Relaxed structures: Pn-3m SiC2N4(100) on F-43m YNiBi(110)

2 cells of SiC2N4(100) on 3 of YNiBi(110), with [010] along [001]; the film is strained by +2.7% and −3.2% in the plane and +1.0% along its normal. The learned potential PET-MAD placed the film on the substrate, for up to three pairs of terminations. DFT then relaxed up to 6 Å on each side of the interface, with the rest of the substrate held and the rest of the film rigid, and the same atoms of each slab alone.

The strained slab of Pn-3m SiC2N4(100) alone (24 C, 48 N and 12 Si atoms), relaxed in r2SCAN+rVV10:
84
Lattice="0 6.4275 0 -13.6348 0 0 0 0 33.6" pbc="T T F"
N -5.106 4.84 7.772
C -6.291 5.32 8.001
N -7.357 5.779 8.199
N -2.623 3.874 8.542
C -1.547 4.367 8.611
N -0.416 4.911 8.642
Si -4.376 3.931 8.907
N -5.007 2.368 9.258
Si -12.604 4.727 9.38
N -11.431 5.851 9.456
C -6.076 2.085 9.756
C -10.338 6.117 9.993
N -12.291 3.242 10.086
N -0.448 1.606 10.199
C -13.208 2.413 10.157
N -7.151 1.83 10.258
N -4.335 4.68 10.513
N -9.317 6.42 10.506
C -3.448 5.487 10.647
N -2.506 6.245 10.676
Si -8.094 0.945 11.302
Si -1.421 0.829 11.387
N -9.104 2.009 12.2
N -2.287 2.009 12.2
N -7.052 6.356 12.198
N -0.234 6.356 12.198
C -9.8 2.593 12.994
C -2.982 2.593 12.994
C -13.213 5.775 13.01
C -6.395 5.775 13.01
N -10.491 3.187 13.774
N -3.674 3.187 13.774
N -12.524 5.207 13.81
N -5.706 5.207 13.81
Si -11.492 4.197 14.689
Si -4.674 4.197 14.689
N -12.472 3.235 15.652
N -5.655 3.235 15.652
N -10.504 5.15 15.66
N -3.687 5.15 15.66
C -13.21 2.61 16.362
C -6.392 2.61 16.362
C -9.785 5.789 16.375
C -2.968 5.789 16.375
N -9.063 0.007 17.085
N -2.245 0.007 17.085
N -7.115 1.958 17.074
N -0.298 1.958 17.074
Si -8.076 0.972 18.039
Si -1.259 0.972 18.039
N -9.104 2.009 18.907
N -2.287 2.009 18.907
N -7.052 6.356 18.904
N -0.234 6.356 18.904
C -9.8 2.593 19.7
C -2.982 2.593 19.7
C -13.213 5.775 19.716
C -6.395 5.775 19.716
N -10.491 3.187 20.48
N -3.674 3.187 20.48
N -12.524 5.207 20.517
N -5.706 5.207 20.517
Si -11.418 4.278 21.352
Si -4.601 4.278 21.352
N -10.311 5.322 22.117
N -3.494 5.322 22.117
N -12.261 3.354 22.518
N -5.444 3.354 22.518
C -10.062 6.319 22.729
C -3.244 6.319 22.729
C -13.388 3.016 22.762
C -6.57 3.016 22.762
N -7.678 2.574 22.975
N -0.861 2.574 22.975
N -9.752 0.882 23.356
N -2.935 0.882 23.356
Si -9.14 2.36 23.726
Si -2.323 2.36 23.726
N -9.724 3.448 24.726
N -2.907 3.448 24.726
C -10.711 3.519 25.57
C -3.894 3.519 25.57
N -11.549 3.665 26.382
N -4.732 3.665 26.382
